Relaxed crystal structures

LiZnGe (P-6m2), relaxed in r2SCAN:
{"group": "P-6m2", "cell": {"a": 4.234, "c": 9.331}, "sites": [["Li", "1b", 0, 0, 0.5], ["Li", "2g", 0, 0, 0.1674], ["Ge", "1c", "1/3", "2/3", 0], ["Zn", "1e", "2/3", "1/3", 0], ["Zn", "2h", "1/3", "2/3", 0.2932], ["Ge", "2i", "2/3", "1/3", 0.3638]]}

LiGa2 (Cmmm), relaxed in r2SCAN:
{"group": "Cmmm", "cell": {"a": 11.872, "b": 4, "c": 4.009}, "sites": [["Li", "4g", 0.339, 0, 0], ["Ga", "4h", 0.1696, 0, 0.5], ["Ga", "2c", 0.5, 0, 0.5], ["Ga", "2a", 0, 0, 0]]}

LiGa2 (P63/mmc), relaxed in r2SCAN:
{"group": "P6_3/mmc", "cell": {"a": 4.27, "c": 6.472}, "sites": [["Li", "2b", 0, 0, 0.25], ["Ga", "4f", "1/3", "2/3", 0.0412]]}

LiCuSb (F-43m), relaxed in PBEsol:
{"group": "F-43m", "cell": {"a": 5.967}, "sites": [["Li", "4a", 0, 0, 0], ["Sb", "4b", 0.5, 0.5, 0.5], ["Cu", "4c", 0.25, 0.25, 0.25]]}

LiCuSb (F-43m), relaxed in r2SCAN:
{"group": "F-43m", "cell": {"a": 6.011}, "sites": [["Li", "4a", 0, 0, 0], ["Sb", "4b", 0.5, 0.5, 0.5], ["Cu", "4c", 0.25, 0.25, 0.25]]}

LiCuAs (F-43m), relaxed in PBEsol:
{"group": "F-43m", "cell": {"a": 5.62}, "sites": [["Li", "4a", 0, 0, 0], ["As", "4b", 0.5, 0.5, 0.5], ["Cu", "4c", 0.25, 0.25, 0.25]]}

LiZnGe (F-43m), relaxed in PBEsol:
{"group": "F-43m", "cell": {"a": 5.842}, "sites": [["Li", "4a", 0, 0, 0], ["Ge", "4b", 0.5, 0.5, 0.5], ["Zn", "4c", 0.25, 0.25, 0.25]]}

LiCuSb (P4/nmm), relaxed in r2SCAN:
{"group": "P4/nmm", "origin": 2, "cell": {"a": 4.096, "c": 6.449}, "sites": [["Cu", "2a", 0.75, 0.25, 0], ["Sb", "2c", 0.25, 0.25, 0.2567], ["Li", "2c", 0.25, 0.25, 0.7008]]}

LiCuSb (P-6m2), relaxed in r2SCAN:
{"group": "P-6m2", "cell": {"a": 4.383, "c": 9.724}, "sites": [["Li", "1b", 0, 0, 0.5], ["Li", "2g", 0, 0, 0.1657], ["Sb", "1c", "1/3", "2/3", 0], ["Cu", "1e", "2/3", "1/3", 0], ["Cu", "2h", "1/3", "2/3", 0.2826], ["Sb", "2i", "2/3", "1/3", 0.3479]]}

LiCuSb (P3m1), no spin, relaxed in r2SCAN:
{"group": "P3m1", "cell": {"a": 4.374, "c": 9.729}, "sites": [["Li", "1a", 0, 0, 0.5], ["Li", "1a", 0, 0, 0.1653], ["Li", "1a", 0, 0, 0.8326], ["Sb", "1b", "1/3", "2/3", -0.0061], ["Cu", "1c", "2/3", "1/3", 0.0378], ["Cu", "1b", "1/3", "2/3", 0.2791], ["Cu", "1b", "1/3", "2/3", 0.7156], ["Sb", "1c", "2/3", "1/3", 0.3453], ["Sb", "1c", "2/3", "1/3", 0.6509]]}

LiCuSb (P63mc), relaxed in r2SCAN:
{"group": "P6_3mc", "cell": {"a": 4.31, "c": 6.738}, "sites": [["Li", "2a", 0, 0, 0.25], ["Sb", "2b", "1/3", "2/3", 0.0171], ["Cu", "2b", "1/3", "2/3", 0.4081]]}
